Relaxed surfaces of Hf3Zn3N (Fd-3m)

Miller indices refer to the conventional cell with roughly a = 11.9 Å. A slab's termination, or an adsorbate's site, needn't be the most stable one. Unless it was free, the lattice is the bulk crystal's, which may come from another functional.

A (111) slab with NZn3 beyond the crystal's formula (Hf24N9Zn27), relaxed in r2SCAN+rVV10:
60
Lattice="8.4143 0 0 -4.2071 7.287 0 0 0 28.7405" pbc="T T F"
Zn 4.273 0.038 7.765
Zn 8.348 0.038 7.765
N 2.104 3.643 7.757
Zn 6.311 3.567 7.765
Zn 6.311 1.214 8.289
Hf 0.564 2.755 8.717
Hf 3.643 2.755 8.717
Hf 2.104 5.421 8.717
Zn 2.104 0.345 8.954
Zn -0.753 5.293 8.954
Zn 4.96 5.293 8.954
Hf 4.726 0.3 10.542
Hf 7.895 0.3 10.542
Hf 6.311 3.044 10.542
N 0.007 2.433 10.9
N 4.2 2.433 10.9
N 2.104 6.065 10.9
Zn -2.104 6.072 10.972
Hf 2.104 1.836 11.325
Hf 0.539 4.547 11.325
Hf 3.669 4.547 11.325
Zn -2.104 4.482 12.959
Zn -3.481 6.868 12.959
Zn -0.726 6.868 12.959
Hf -0.541 2.117 13.07
Hf 4.748 2.117 13.07
Hf 2.104 6.697 13.07
Zn 2.104 3.643 13.527
Zn 2.104 1.214 14.37
N 6.311 1.214 14.37
Zn 0 4.858 14.37
Zn 4.207 4.858 14.37
Zn -2.104 6.072 15.214
Hf 4.748 0.312 15.671
Hf 7.873 0.312 15.671
Hf 6.311 3.019 15.671
Zn 0.726 2.848 15.781
Zn 3.481 2.848 15.781
Zn 2.104 5.234 15.781
Hf 2.104 0.593 17.415
Hf -0.539 5.169 17.415
Hf 4.746 5.169 17.415
Zn 2.104 3.643 17.768
N -2.104 3.651 17.84
N -4.2 7.283 17.84
N -0.007 7.283 17.84
Hf -0.519 2.129 18.199
Hf 4.726 2.129 18.199
Hf 2.104 6.672 18.199
Zn 2.104 2.084 19.787
Zn 0.753 4.423 19.787
Zn 3.454 4.423 19.787
Hf -2.104 4.295 20.024
Hf -3.643 6.961 20.024
Hf -0.564 6.961 20.024
Zn 6.311 1.214 20.451
Zn -0.066 2.391 20.976
Zn 4.273 2.391 20.976
N -2.104 6.072 20.984
Zn 2.104 6.149 20.976

A (111) slab with N2Zn8 beyond the crystal's formula (Hf48N18Zn56), relaxed in r2SCAN+rVV10:
122
Lattice="8.4143 0 0 0 14.574 0 0 0 30.3792" pbc="T T F"
Zn 2.104 6.076 7.827
Zn 2.104 3.59 8.532
Zn 4.25 7.315 8.533
Zn 8.372 7.315 8.533
Zn 0.071 0.034 8.585
Zn 4.136 0.034 8.585
N 6.311 3.648 8.574
Zn 6.311 10.846 8.585
N 2.104 10.925 8.575
Zn 2.104 1.237 9.105
Zn 6.311 8.474 9.101
Hf 4.779 2.743 9.537
Hf 7.842 2.743 9.537
Hf 6.311 5.433 9.529
Hf 0.554 10.049 9.533
Hf 3.653 10.049 9.533
Hf 2.104 12.699 9.542
Zn 6.311 0.339 9.772
Zn 0.696 5.259 9.816
Zn 3.511 5.259 9.816
Zn 2.104 7.702 9.819
Zn 4.961 12.578 9.775
Zn 7.66 12.578 9.775
Hf 0.52 0.297 11.355
Hf 3.687 0.297 11.355
Hf 2.104 3.026 11.355
Hf 4.736 7.596 11.351
Hf 7.885 7.596 11.351
Hf 6.311 10.334 11.352
N 4.217 2.424 11.722
N 8.405 2.424 11.722
N 6.311 6.067 11.722
N 0.003 9.728 11.718
N 4.204 9.728 11.718
N 2.104 13.351 11.719
Zn 2.104 6.072 11.775
Zn 6.311 13.357 11.795
Hf 6.311 1.828 12.149
Hf 4.751 4.54 12.151
Hf 7.87 4.54 12.151
Hf 2.104 9.141 12.154
Hf 0.54 11.837 12.152
Hf 3.667 11.837 12.152
Zn 2.104 4.481 13.776
Zn 0.726 6.866 13.776
Zn 3.481 6.866 13.776
Zn 6.311 11.767 13.78
Zn 4.933 14.156 13.779
Zn 7.689 14.156 13.779
Hf 0.541 2.12 13.888
Hf 3.666 2.12 13.888
Hf 6.311 6.691 13.884
Hf 4.753 9.396 13.882
Hf 7.869 9.396 13.882
Hf 2.104 13.992 13.885
Zn 6.311 3.641 14.347
Zn 2.104 10.933 14.358
N 2.104 1.214 15.19
Zn 6.311 1.214 15.19
Zn 4.208 4.856 15.186
Zn 8.413 4.856 15.186
Zn 2.104 8.501 15.19
N 6.311 8.501 15.19
Zn 4.208 12.147 15.194
Zn 8.413 12.147 15.194
Zn 2.104 6.07 16.022
Zn 6.311 13.362 16.032
Hf 0.541 0.309 16.491
Hf 3.666 0.309 16.491
Hf 2.104 3.011 16.494
Hf 4.753 7.607 16.498
Hf 7.869 7.607 16.498
Hf 6.311 10.312 16.495
Zn 4.933 2.847 16.6
Zn 7.689 2.847 16.6
Zn 6.311 5.236 16.599
Zn 0.726 10.137 16.603
Zn 3.481 10.137 16.603
Zn 2.104 12.522 16.604
Hf 6.311 0.601 18.231
Hf 0.54 5.166 18.228
Hf 3.667 5.166 18.228
Hf 2.104 7.861 18.225
Hf 4.751 12.463 18.228
Hf 7.87 12.463 18.228
Zn 6.311 3.646 18.584
Zn 2.104 10.931 18.605
N 4.217 0.005 18.657
N 8.405 0.005 18.657
N 2.104 3.652 18.66
N 0.003 7.275 18.661
N 4.204 7.275 18.661
N 6.311 10.936 18.657
Hf 0.52 2.132 19.024
Hf 3.687 2.132 19.024
Hf 6.311 6.669 19.027
Hf 4.736 9.407 19.028
Hf 7.885 9.407 19.028
Hf 2.104 13.977 19.024
Zn 6.311 2.09 20.608
Zn 4.961 4.425 20.604
Zn 7.66 4.425 20.604
Zn 2.104 9.301 20.561
Zn 0.696 11.744 20.563
Zn 3.511 11.744 20.563
Hf 2.104 4.304 20.837
Hf 0.554 6.954 20.846
Hf 3.653 6.954 20.846
Hf 4.779 14.26 20.842
Hf 7.842 14.26 20.842
Hf 6.311 11.57 20.85
Zn 2.104 1.192 21.274
Zn 6.311 8.529 21.279
Zn 0.071 2.395 21.794
Zn 4.136 2.395 21.794
N 2.104 6.078 21.805
Zn 6.311 6.157 21.794
Zn 4.25 9.688 21.846
Zn 8.372 9.688 21.846
Zn 2.104 13.413 21.847
N 6.311 13.355 21.806
Zn 2.104 10.927 22.552

A (111) slab with Zn6 beyond the crystal's formula (Hf48N16Zn54), relaxed in r2SCAN+rVV10:
118
Lattice="8.4143 0 0 0 14.574 0 0 0 28.7405" pbc="T T F"
Zn 4.242 7.375 7.746
Zn 8.379 7.375 7.746
Zn 6.311 10.882 7.732
Zn 0.089 14.548 7.749
Zn 4.119 14.548 7.749
Zn 2.104 3.565 7.763
N 6.311 3.645 7.755
Zn 2.104 1.197 8.283
Zn 6.311 8.525 8.278
Hf 4.772 2.738 8.705
Hf 7.849 2.738 8.705
Hf 6.311 5.431 8.695
Hf 0.557 10.056 8.795
Hf 3.65 10.056 8.795
Hf 2.104 12.689 8.802
Zn 6.311 0.322 8.943
Zn 0.75 5.304 8.934
Zn 3.457 5.304 8.934
Zn 2.104 7.691 8.932
Zn 4.93 12.552 8.945
Zn 7.692 12.552 8.945
Hf 0.533 0.287 10.548
Hf 3.674 0.287 10.548
Hf 2.104 3.029 10.519
Hf 4.73 7.606 10.526
Hf 7.891 7.606 10.526
Hf 6.311 10.331 10.556
N 4.215 2.428 10.886
N 8.407 2.428 10.886
Zn 2.104 6.084 10.944
N 6.311 6.069 10.876
N 0.019 9.731 10.926
N 4.188 9.731 10.926
N 2.104 13.331 10.94
Zn 6.311 13.349 10.961
Hf 6.311 1.83 11.31
Hf 4.753 4.541 11.302
Hf 7.868 4.541 11.302
Hf 2.104 9.131 11.386
Hf 0.531 11.839 11.397
Hf 3.676 11.839 11.397
Zn 2.104 4.48 12.93
Zn 0.727 6.867 12.939
Zn 3.48 6.867 12.939
Hf 6.311 6.706 13.043
Zn 6.311 11.774 12.974
Zn 4.936 14.154 12.965
Zn 7.686 14.154 12.965
Hf 0.543 2.109 13.054
Hf 3.665 2.109 13.054
Hf 4.748 9.41 13.083
Hf 7.873 9.41 13.083
Hf 2.104 13.976 13.097
Zn 6.311 3.637 13.507
Zn 2.104 10.936 13.569
Zn 4.214 4.853 14.337
Zn 8.407 4.853 14.337
N 2.104 1.214 14.37
Zn 6.311 1.214 14.37
Zn 2.104 8.501 14.37
N 6.311 8.501 14.37
Zn 4.214 12.15 14.403
Zn 8.407 12.15 14.403
Zn 2.104 6.067 15.172
Zn 6.311 13.366 15.234
Hf 2.104 3.027 15.643
Hf 0.543 0.32 15.687
Hf 3.665 0.32 15.687
Hf 4.748 7.593 15.658
Hf 7.873 7.593 15.658
Hf 6.311 10.297 15.698
Zn 4.936 2.849 15.776
Zn 7.686 2.849 15.776
Zn 6.311 5.229 15.767
Zn 0.727 10.136 15.801
Zn 3.48 10.136 15.801
Zn 2.104 12.523 15.811
Hf 0.531 5.164 17.344
Hf 3.676 5.164 17.344
Hf 6.311 0.599 17.431
Hf 2.104 7.872 17.355
Hf 4.753 12.462 17.439
Hf 7.868 12.462 17.439
N 2.104 3.672 17.8
Zn 6.311 3.654 17.78
N 0.019 7.272 17.815
N 4.188 7.272 17.815
Zn 2.104 10.919 17.796
N 4.215 0.001 17.854
N 8.407 0.001 17.854
N 6.311 10.934 17.865
Hf 0.533 2.142 18.192
Hf 3.674 2.142 18.192
Hf 6.311 6.672 18.185
Hf 4.73 9.397 18.214
Hf 7.891 9.397 18.214
Hf 2.104 13.974 18.222
Zn 6.311 2.107 19.798
Zn 4.93 4.451 19.795
Zn 7.692 4.451 19.795
Zn 2.104 9.312 19.808
Zn 0.75 11.699 19.807
Zn 3.457 11.699 19.807
Hf 2.104 4.314 19.939
Hf 0.557 6.947 19.945
Hf 3.65 6.947 19.945
Hf 6.311 11.572 20.046
Hf 4.772 14.265 20.035
Hf 7.849 14.265 20.035
Zn 2.104 1.232 20.458
Zn 6.311 8.478 20.462
Zn 0.089 2.455 20.992
Zn 4.119 2.455 20.992
Zn 6.311 6.121 21.008
Zn 4.242 9.628 20.994
Zn 8.379 9.628 20.994
Zn 2.104 13.438 20.978
N 6.311 13.358 20.986

A (111) slab with NZn5 beyond the crystal's formula (Hf24N9Zn29), relaxed in r2SCAN+rVV10:
62
Lattice="8.4143 0 0 -4.2071 7.287 0 0 0 30.3792" pbc="T T F"
Zn -2.104 6.072 7.834
Zn 4.252 0.026 8.538
Zn 8.369 0.026 8.538
Zn 6.311 3.591 8.538
N 2.104 3.643 8.573
Zn 6.311 1.214 9.094
Hf 0.559 2.752 9.532
Hf 3.648 2.752 9.532
Hf 2.104 5.427 9.532
Zn 2.104 0.414 9.819
Zn -0.693 5.258 9.819
Zn 4.9 5.258 9.819
Hf 4.738 0.307 11.348
Hf 7.883 0.307 11.348
Hf 6.311 3.03 11.348
N 0.005 2.432 11.72
N 4.202 2.432 11.72
N 2.104 6.066 11.72
Zn -2.104 6.072 11.777
Hf 2.104 1.847 12.161
Hf 0.547 4.542 12.161
Hf 3.66 4.542 12.161
Zn -2.104 4.482 13.778
Zn -3.481 6.868 13.778
Zn -0.726 6.868 13.778
Hf -0.546 2.114 13.881
Hf 4.753 2.114 13.881
Hf 2.104 6.703 13.881
Zn 2.104 3.643 14.359
Zn 2.104 1.214 15.19
N 6.311 1.214 15.19
Zn 0 4.858 15.19
Zn 4.207 4.858 15.19
Zn -2.104 6.072 16.021
Hf 4.753 0.315 16.498
Hf 7.868 0.315 16.498
Hf 6.311 3.013 16.498
Zn 0.726 2.848 16.602
Zn 3.481 2.848 16.602
Zn 2.104 5.234 16.602
Hf 2.104 0.582 18.218
Hf -0.547 5.174 18.218
Hf 4.755 5.174 18.218
Zn 2.104 3.643 18.602
N -2.104 3.65 18.659
N -4.202 7.284 18.659
N -0.005 7.284 18.659
Hf -0.531 2.122 19.031
Hf 4.738 2.122 19.031
Hf 2.104 6.686 19.031
Zn 2.104 2.015 20.56
Zn 0.693 4.458 20.56
Zn 3.514 4.458 20.56
Hf -2.104 4.289 20.848
Hf -3.648 6.964 20.848
Hf -0.559 6.964 20.848
Zn 6.311 1.214 21.285
Zn -0.045 2.403 21.842
Zn 4.252 2.403 21.842
N -2.104 6.072 21.806
Zn 2.104 6.125 21.842
Zn 2.104 3.643 22.545

A (111) slab with Zn8 beyond the crystal's formula (Hf48N16Zn56), relaxed in r2SCAN+rVV10:
120
Lattice="8.4143 0 0 0 14.574 0 0 0 30.3792" pbc="T T F"
Zn 0 12.17 7.829
Zn 0 0.067 8.516
Zn 2.163 10.945 8.521
Zn 6.251 10.945 8.521
Zn 2.067 3.57 8.567
Zn 6.348 3.57 8.567
N 0 7.281 8.575
Zn 4.207 7.366 8.589
Zn 0 2.409 9.098
Zn 4.207 9.748 9.093
Hf 0 5.502 9.524
Hf 1.549 8.169 9.527
Hf 6.865 8.169 9.527
Hf 2.68 0.906 9.613
Hf 5.734 0.906 9.613
Hf 4.207 12.792 9.609
Zn 4.207 3.258 9.756
Zn 2.853 5.631 9.765
Zn 5.562 5.631 9.765
Zn 0 10.536 9.801
Zn 1.421 12.984 9.814
Zn 6.993 12.984 9.814
Hf 4.207 7.906 11.349
Hf 2.639 10.627 11.345
Hf 5.776 10.627 11.345
Hf 0 0.616 11.351
Hf 1.575 3.331 11.351
Hf 6.839 3.331 11.351
N 2.127 1.208 11.742
N 6.288 1.208 11.742
N 0 4.863 11.706
N 2.097 8.491 11.714
N 6.317 8.491 11.714
N 4.207 12.168 11.733
Zn 4.207 4.85 11.777
Zn 0 12.15 11.769
Hf 1.561 6.379 12.132
Hf 6.853 6.379 12.132
Hf 0 9.085 12.132
Hf 4.207 1.819 12.215
Hf 2.649 13.679 12.213
Hf 5.765 13.679 12.213
Zn 2.829 4.068 13.773
Zn 5.585 4.068 13.773
Zn 4.207 6.448 13.769
Zn 1.376 11.347 13.773
Zn 7.038 11.347 13.773
Zn 0 13.735 13.776
Hf 1.551 1.523 13.895
Hf 6.863 1.523 13.895
Hf 0 4.235 13.879
Hf 2.638 8.818 13.88
Hf 5.777 8.818 13.88
Hf 4.207 11.51 13.884
Zn 0 7.277 14.34
Zn 4.207 0.009 14.382
Zn 4.207 2.445 15.212
N 0 2.453 15.194
Zn 2.104 6.072 15.19
Zn 6.311 6.072 15.19
Zn 0 9.7 15.167
N 4.207 9.692 15.185
Zn 2.104 13.359 15.19
Zn 6.311 13.359 15.19
Zn 4.207 4.868 16.039
Zn 0 12.136 15.997
Hf 0 0.635 16.495
Hf 1.57 3.327 16.499
Hf 6.845 3.327 16.499
Hf 4.207 7.91 16.5
Hf 2.656 10.622 16.485
Hf 5.758 10.622 16.485
Zn 2.831 0.798 16.606
Zn 5.583 0.798 16.606
Zn 0 5.697 16.61
Zn 1.378 8.077 16.606
Zn 7.036 8.077 16.606
Zn 4.207 12.984 16.603
Hf 4.207 3.06 18.247
Hf 2.646 5.766 18.247
Hf 5.768 5.766 18.247
Hf 0 10.326 18.164
Hf 1.558 13.04 18.167
Hf 6.856 13.04 18.167
Zn 0 7.295 18.602
N 2.081 10.937 18.638
N 6.334 10.937 18.638
N 0 14.551 18.646
Zn 4.207 14.569 18.61
N 2.11 3.654 18.665
N 6.304 3.654 18.665
N 4.207 7.282 18.673
Hf 1.569 1.518 19.034
Hf 6.846 1.518 19.034
Hf 0 4.239 19.03
Hf 2.632 8.814 19.028
Hf 5.782 8.814 19.028
Hf 4.207 11.529 19.028
Zn 4.207 1.609 20.578
Zn 1.355 6.514 20.615
Zn 7.06 6.514 20.615
Zn 0 8.887 20.623
Zn 2.786 13.735 20.565
Zn 5.628 13.735 20.565
Hf 1.527 11.239 20.766
Hf 6.887 11.239 20.766
Hf 0 13.926 20.77
Hf 2.658 3.976 20.852
Hf 5.757 3.976 20.852
Hf 4.207 6.643 20.856
Zn 0 2.397 21.287
Zn 4.207 9.736 21.281
Zn 0 4.779 21.79
N 4.207 4.864 21.805
Zn 2.14 8.575 21.813
Zn 6.274 8.575 21.813
Zn 2.044 1.2 21.858
Zn 6.37 1.2 21.858
Zn 4.207 12.078 21.863
Zn 4.207 14.549 22.55

A (111) slab with Hf3Zn6 beyond the crystal's formula (Hf24N7Zn27), relaxed in r2SCAN+rVV10:
58
Lattice="8.4143 0 0 -4.2071 7.287 0 0 0 28.7405" pbc="T T F"
Zn 4.253 0.027 7.73
Zn 8.368 0.027 7.73
Zn 6.311 3.59 7.73
Zn 6.311 1.214 8.28
Hf 0.563 2.754 8.782
Hf 3.644 2.754 8.782
Hf 2.104 5.422 8.782
Zn 2.104 0.387 8.92
Zn -0.717 5.272 8.92
Zn 4.924 5.272 8.92
Hf 4.742 0.309 10.535
Hf 7.88 0.309 10.535
Hf 6.311 3.026 10.535
N 0.02 2.44 10.914
N 4.187 2.44 10.914
N 2.104 6.05 10.914
Zn -2.104 6.072 10.927
Hf 2.104 1.836 11.369
Hf 0.538 4.547 11.369
Hf 3.669 4.547 11.369
Zn -2.104 4.486 12.945
Zn -3.477 6.866 12.945
Zn -0.73 6.866 12.945
Hf -0.542 2.116 13.069
Hf 4.749 2.116 13.069
Hf 2.104 6.699 13.069
Zn 2.104 3.643 13.547
Zn 2.104 1.214 14.37
N 6.311 1.214 14.37
Zn 0 4.858 14.37
Zn 4.207 4.858 14.37
Zn -2.104 6.072 15.193
Hf 4.749 0.313 15.672
Hf 7.872 0.313 15.672
Hf 6.311 3.017 15.672
Zn 0.73 2.85 15.795
Zn 3.477 2.85 15.795
Zn 2.104 5.23 15.795
Hf 2.104 0.593 17.371
Hf -0.538 5.169 17.371
Hf 4.745 5.169 17.371
Zn 2.104 3.643 17.814
N -2.104 3.666 17.827
N -4.187 7.276 17.827
N -0.02 7.276 17.827
Hf -0.535 2.12 18.206
Hf 4.742 2.12 18.206
Hf 2.104 6.69 18.206
Zn 2.104 2.042 19.821
Zn 0.717 4.444 19.821
Zn 3.491 4.444 19.821
Hf -2.104 4.294 19.959
Hf -3.644 6.962 19.959
Hf -0.563 6.962 19.959
Zn 6.311 1.214 20.461
Zn -0.046 2.402 21.01
Zn 4.253 2.402 21.01
Zn 2.104 6.126 21.01

A (111) slab with Zn10 beyond the crystal's formula (Hf48N16Zn58), relaxed in r2SCAN+rVV10:
122
Lattice="8.4143 0 0 0 14.574 0 0 0 30.3792" pbc="T T F"
Zn 2.104 6.057 7.833
Zn 6.311 13.376 7.828
Zn 0.028 0.061 8.524
Zn 4.179 0.061 8.524
Zn 2.104 3.582 8.521
Zn 4.272 7.274 8.524
Zn 8.35 7.274 8.524
Zn 6.311 10.888 8.534
N 2.104 10.931 8.569
Zn 2.104 1.219 9.085
Zn 6.311 8.495 9.083
Hf 0.558 10.035 9.523
Hf 3.649 10.035 9.523
Hf 2.104 12.721 9.519
Hf 4.762 2.752 9.603
Hf 7.859 2.752 9.603
Hf 6.311 5.421 9.613
Zn 6.311 0.443 9.824
Zn 0.686 5.242 9.823
Zn 3.522 5.242 9.823
Zn 2.104 7.678 9.809
Zn 4.902 12.557 9.811
Zn 7.72 12.557 9.811
Hf 0.536 0.323 11.337
Hf 3.672 0.323 11.337
Hf 4.748 7.586 11.349
Hf 7.874 7.586 11.349
Hf 6.311 10.301 11.333
Hf 2.104 3.029 11.354
N 4.227 2.444 11.733
N 8.395 2.444 11.733
N 6.311 6.046 11.741
N 0.007 9.717 11.712
N 4.2 9.717 11.712
N 2.104 13.354 11.708
Zn 2.104 6.072 11.783
Zn 6.311 13.359 11.772
Hf 2.104 9.124 12.143
Hf 0.551 11.826 12.142
Hf 3.657 11.826 12.142
Hf 6.311 1.855 12.214
Hf 4.747 4.547 12.218
Hf 7.874 4.547 12.218
Zn 2.104 4.485 13.789
Zn 0.727 6.868 13.786
Zn 3.481 6.868 13.786
Zn 6.311 11.765 13.764
Zn 4.933 14.156 13.767
Zn 7.689 14.156 13.767
Hf 0.545 2.116 13.888
Hf 3.662 2.116 13.888
Hf 6.311 6.699 13.898
Hf 4.753 9.398 13.875
Hf 7.868 9.398 13.875
Hf 2.104 13.994 13.867
Zn 2.104 10.925 14.34
Zn 6.311 3.648 14.388
N 2.104 1.214 15.19
Zn 6.311 1.214 15.19
Zn 0.007 4.861 15.214
Zn 4.2 4.861 15.214
Zn 2.104 8.501 15.19
N 6.311 8.501 15.19
Zn 0.007 12.142 15.165
Zn 4.2 12.142 15.165
Zn 2.104 6.078 16.039
Zn 6.311 13.355 15.992
Hf 0.545 0.313 16.491
Hf 3.662 0.313 16.491
Hf 2.104 3.009 16.512
Hf 4.753 7.605 16.505
Hf 7.868 7.605 16.505
Hf 6.311 10.304 16.482
Zn 4.933 2.847 16.613
Zn 7.689 2.847 16.613
Zn 6.311 5.238 16.616
Zn 0.727 10.135 16.594
Zn 3.481 10.135 16.594
Zn 2.104 12.518 16.59
Hf 6.311 0.574 18.165
Hf 0.551 5.177 18.237
Hf 3.657 5.177 18.237
Hf 2.104 7.879 18.237
Hf 4.747 12.456 18.162
Hf 7.874 12.456 18.162
Zn 6.311 3.644 18.607
Zn 2.104 10.931 18.596
N 6.311 10.957 18.638
N 4.227 14.559 18.646
N 8.395 14.559 18.646
N 2.104 3.649 18.672
N 0.007 7.286 18.668
N 4.2 7.286 18.668
Hf 0.536 2.106 19.042
Hf 3.672 2.106 19.042
Hf 6.311 6.702 19.047
Hf 4.748 9.417 19.03
Hf 7.874 9.417 19.03
Hf 2.104 13.974 19.025
Zn 6.311 1.986 20.555
Zn 4.902 4.446 20.568
Zn 7.72 4.446 20.568
Zn 2.104 9.325 20.57
Zn 0.686 11.761 20.556
Zn 3.522 11.761 20.556
Hf 6.311 11.582 20.766
Hf 4.762 14.251 20.776
Hf 7.859 14.251 20.776
Hf 2.104 4.282 20.86
Hf 0.558 6.968 20.856
Hf 3.649 6.968 20.856
Zn 2.104 1.21 21.294
Zn 6.311 8.508 21.296
N 2.104 6.072 21.81
Zn 6.311 6.115 21.845
Zn 0.028 2.368 21.855
Zn 4.179 2.368 21.855
Zn 4.272 9.729 21.855
Zn 8.35 9.729 21.855
Zn 2.104 13.421 21.858
Zn 2.104 10.946 22.547
Zn 6.311 3.627 22.551

A (111) slab with Hf6Zn14 beyond the crystal's formula (Hf48N14Zn56), relaxed in r2SCAN+rVV10:
118
Lattice="8.4143 0 0 0 14.574 0 0 0 30.3792" pbc="T T F"
Zn 2.104 6.077 7.838
Zn 0.043 0.021 8.546
Zn 4.164 0.021 8.546
Zn 2.104 3.593 8.518
Zn 4.249 7.322 8.516
Zn 8.373 7.322 8.516
Zn 6.311 10.883 8.544
Zn 2.104 1.225 9.089
Zn 6.311 8.494 9.096
Hf 4.776 2.722 9.598
Hf 7.846 2.722 9.598
Hf 6.311 5.434 9.603
Hf 0.548 10.071 9.609
Hf 3.659 10.071 9.609
Hf 2.104 12.721 9.597
Zn 6.311 0.377 9.74
Zn 4.923 12.561 9.741
Zn 7.698 12.561 9.741
Zn 0.675 5.245 9.797
Zn 3.532 5.245 9.797
Zn 2.104 7.737 9.796
Hf 2.104 3.017 11.343
Hf 4.748 7.603 11.34
Hf 7.873 7.603 11.34
Hf 0.537 0.307 11.35
Hf 3.67 0.307 11.35
Hf 6.311 10.311 11.35
N 4.23 2.437 11.731
N 8.392 2.437 11.731
N 6.311 6.051 11.728
N 0.02 9.731 11.734
N 4.187 9.731 11.734
N 2.104 13.335 11.732
Zn 2.104 6.073 11.754
Zn 6.311 13.359 11.751
Hf 6.311 1.831 12.189
Hf 4.749 4.54 12.193
Hf 7.872 4.54 12.193
Hf 2.104 9.131 12.201
Hf 0.54 11.839 12.194
Hf 3.667 11.839 12.194
Zn 2.104 4.486 13.769
Zn 0.728 6.864 13.769
Zn 3.48 6.864 13.769
Zn 6.311 11.772 13.765
Zn 4.937 14.155 13.765
Zn 7.685 14.155 13.765
Hf 0.543 2.121 13.887
Hf 3.664 2.121 13.887
Hf 6.311 6.695 13.883
Hf 4.752 9.397 13.884
Hf 7.869 9.397 13.884
Hf 2.104 13.993 13.887
Zn 6.311 3.64 14.365
Zn 2.104 10.933 14.373
N 2.104 1.214 15.19
Zn 6.311 1.214 15.19
Zn 4.211 4.856 15.186
Zn 8.411 4.856 15.186
Zn 2.104 8.501 15.19
N 6.311 8.501 15.19
Zn 4.211 12.147 15.193
Zn 8.411 12.147 15.193
Zn 2.104 6.07 16.006
Zn 6.311 13.363 16.014
Hf 0.543 0.308 16.492
Hf 3.664 0.308 16.492
Hf 2.104 3.01 16.492
Hf 4.752 7.606 16.495
Hf 7.869 7.606 16.495
Hf 6.311 10.308 16.496
Zn 4.937 2.848 16.614
Zn 7.685 2.848 16.614
Zn 6.311 5.231 16.614
Zn 0.728 10.139 16.61
Zn 3.48 10.139 16.61
Zn 2.104 12.517 16.61
Hf 6.311 0.598 18.19
Hf 0.54 5.164 18.185
Hf 3.667 5.164 18.185
Hf 2.104 7.872 18.178
Hf 4.749 12.463 18.187
Hf 7.872 12.463 18.187
Zn 6.311 3.644 18.628
N 2.104 3.668 18.647
N 0.02 7.272 18.645
N 4.187 7.272 18.645
Zn 2.104 10.93 18.625
N 4.23 14.566 18.648
N 8.392 14.566 18.648
N 6.311 10.952 18.651
Hf 0.537 2.122 19.029
Hf 3.67 2.122 19.029
Hf 6.311 6.692 19.029
Hf 4.748 9.4 19.04
Hf 7.873 9.4 19.04
Hf 2.104 13.986 19.036
Zn 6.311 2.052 20.639
Zn 4.923 4.442 20.638
Zn 7.698 4.442 20.638
Zn 2.104 9.266 20.583
Zn 0.675 11.758 20.582
Zn 3.532 11.758 20.582
Hf 2.104 4.282 20.782
Hf 0.548 6.932 20.77
Hf 3.659 6.932 20.77
Hf 6.311 11.569 20.776
Hf 4.776 14.281 20.781
Hf 7.846 14.281 20.781
Zn 2.104 1.204 21.29
Zn 6.311 8.509 21.284
Zn 0.043 2.408 21.834
Zn 4.164 2.408 21.834
Zn 6.311 6.12 21.835
Zn 4.249 9.681 21.863
Zn 8.373 9.681 21.863
Zn 2.104 13.41 21.861
Zn 2.104 10.926 22.541
